Relaxed crystal structures

Ta2NbAlB8 (P6/mmm), relaxed in r2SCAN:
{"group": "P6/mmm", "cell": {"a": 3.042, "c": 13.524}, "sites": [["Ta", "2e", 0, 0, 0.2469], ["Nb", "1a", 0, 0, 0], ["Al", "1b", 0, 0, 0.5], ["B", "4h", "1/3", "2/3", 0.1256], ["B", "4h", "1/3", "2/3", 0.3797]]}

ScAl3B8 (P6/mmm), relaxed in r2SCAN:
{"group": "P6/mmm", "cell": {"a": 3.02, "c": 13.356}, "sites": [["Sc", "1a", 0, 0, 0], ["Al", "2e", 0, 0, 0.2516], ["Al", "1b", 0, 0, 0.5], ["B", "4h", "1/3", "2/3", 0.1364], ["B", "4h", "1/3", "2/3", 0.3782]]}

TiAl7B4 (P-3m1), relaxed in r2SCAN:
{"group": "P-3m1", "cell": {"a": 2.958, "c": 19.906}, "sites": [["Ti", "1a", 0, 0, 0], ["B", "2d", "1/3", "2/3", 0.0826], ["B", "2d", "1/3", "2/3", 0.915], ["Al", "2c", 0, 0, 0.1656], ["Al", "2d", "1/3", "2/3", 0.2764], ["Al", "2d", "1/3", "2/3", 0.6124], ["Al", "1b", 0, 0, 0.5]]}

Mg6TiAlB4 (P-6m2), relaxed in r2SCAN:
{"group": "P-6m2", "cell": {"a": 3.072, "c": 21.95}, "sites": [["Ti", "1a", 0, 0, 0], ["B", "2h", "1/3", "2/3", 0.0726], ["B", "2i", "2/3", "1/3", 0.0723], ["Mg", "2g", 0, 0, 0.152], ["Mg", "2h", "1/3", "2/3", 0.2723], ["Mg", "2g", 0, 0, 0.3916], ["Al", "1d", "1/3", "2/3", 0.5]]}

Mg6HfAlB4 (P-6m2), relaxed in r2SCAN:
{"group": "P-6m2", "cell": {"a": 3.126, "c": 21.946}, "sites": [["Hf", "1a", 0, 0, 0], ["B", "2h", "1/3", "2/3", 0.0793], ["B", "2i", "2/3", "1/3", 0.0791], ["Mg", "2g", 0, 0, 0.1573], ["Mg", "2h", "1/3", "2/3", 0.2767], ["Mg", "2g", 0, 0, 0.3943], ["Al", "1d", "1/3", "2/3", 0.5]]}

HfGa5Al2B4 (P-3m1), relaxed in PBEsol:
{"group": "P-3m1", "cell": {"a": 3.051, "c": 19.96}, "sites": [["Hf", "1a", 0, 0, 0], ["B", "2d", "1/3", "2/3", 0.0889], ["B", "2d", "1/3", "2/3", 0.9092], ["Al", "2c", 0, 0, 0.17], ["Ga", "2d", "1/3", "2/3", 0.2779], ["Ga", "2d", "1/3", "2/3", 0.6125], ["Ga", "1b", 0, 0, 0.5]]}

Mg5HfAl2B4 (P-6m2), relaxed in PBEsol:
{"group": "P-6m2", "cell": {"a": 3.075, "c": 22.188}, "sites": [["Hf", "1a", 0, 0, 0], ["B", "2h", "1/3", "2/3", 0.0803], ["B", "2i", "2/3", "1/3", 0.0805], ["Al", "2g", 0, 0, 0.1523], ["Mg", "2h", "1/3", "2/3", 0.2619], ["Mg", "2g", 0, 0, 0.3806], ["Mg", "1d", "1/3", "2/3", 0.5]]}

ScMg6AlB4 (P-6m2), relaxed in PBEsol:
{"group": "P-6m2", "cell": {"a": 3.126, "c": 21.919}, "sites": [["Sc", "1a", 0, 0, 0], ["B", "2h", "1/3", "2/3", 0.0778], ["B", "2i", "2/3", "1/3", 0.0775], ["Mg", "2g", 0, 0, 0.1534], ["Mg", "2h", "1/3", "2/3", 0.2735], ["Mg", "2g", 0, 0, 0.3923], ["Al", "1d", "1/3", "2/3", 0.5]]}

ScMg6AlB4 (P-6m2), relaxed in r2SCAN:
{"group": "P-6m2", "cell": {"a": 3.135, "c": 21.937}, "sites": [["Sc", "1a", 0, 0, 0], ["B", "2h", "1/3", "2/3", 0.079], ["B", "2i", "2/3", "1/3", 0.0787], ["Mg", "2g", 0, 0, 0.1546], ["Mg", "2h", "1/3", "2/3", 0.2747], ["Mg", "2g", 0, 0, 0.3931], ["Al", "1d", "1/3", "2/3", 0.5]]}

Mg2HfAl5B4 (P-6m2), relaxed in PBEsol:
{"group": "P-6m2", "cell": {"a": 3.06, "c": 20.515}, "sites": [["Hf", "1a", 0, 0, 0], ["B", "2h", "1/3", "2/3", 0.0844], ["B", "2i", "2/3", "1/3", 0.0846], ["Mg", "2g", 0, 0, 0.1692], ["Al", "2h", "1/3", "2/3", 0.2862], ["Al", "2g", 0, 0, 0.3926], ["Al", "1d", "1/3", "2/3", 0.5]]}

Mg2HfAl5B4 (P-6m2), relaxed in r2SCAN:
{"group": "P-6m2", "cell": {"a": 3.057, "c": 20.55}, "sites": [["Hf", "1a", 0, 0, 0], ["B", "2h", "1/3", "2/3", 0.0853], ["B", "2i", "2/3", "1/3", 0.0855], ["Mg", "2g", 0, 0, 0.1701], ["Al", "2h", "1/3", "2/3", 0.287], ["Al", "2g", 0, 0, 0.393], ["Al", "1d", "1/3", "2/3", 0.5]]}

Mg4HfAl3B4 (P-6m2), relaxed in r2SCAN:
{"group": "P-6m2", "cell": {"a": 3.098, "c": 21.148}, "sites": [["Hf", "1a", 0, 0, 0], ["B", "2h", "1/3", "2/3", 0.0827], ["B", "2i", "2/3", "1/3", 0.0824], ["Mg", "2g", 0, 0, 0.1638], ["Mg", "2h", "1/3", "2/3", 0.2877], ["Al", "2g", 0, 0, 0.3993], ["Al", "1d", "1/3", "2/3", 0.5]]}

Mg4HfAl3B4 (P3m1), relaxed in r2SCAN:
{"group": "P3m1", "cell": {"a": 3.092, "c": 21.26}, "sites": [["Hf", "1a", 0, 0, 0], ["B", "1b", "1/3", "2/3", 0.0822], ["B", "1c", "2/3", "1/3", 0.0823], ["Mg", "1a", 0, 0, 0.1634], ["Al", "1b", "1/3", "2/3", 0.2759], ["Al", "1a", 0, 0, 0.3775], ["Al", "1b", "1/3", "2/3", 0.4792], ["Mg", "1a", 0, 0, 0.5909], ["Mg", "1b", "1/3", "2/3", 0.7133], ["Mg", "1a", 0, 0, 0.837], ["B", "1b", "1/3", "2/3", 0.9176], ["B", "1c", "2/3", "1/3", 0.918]]}
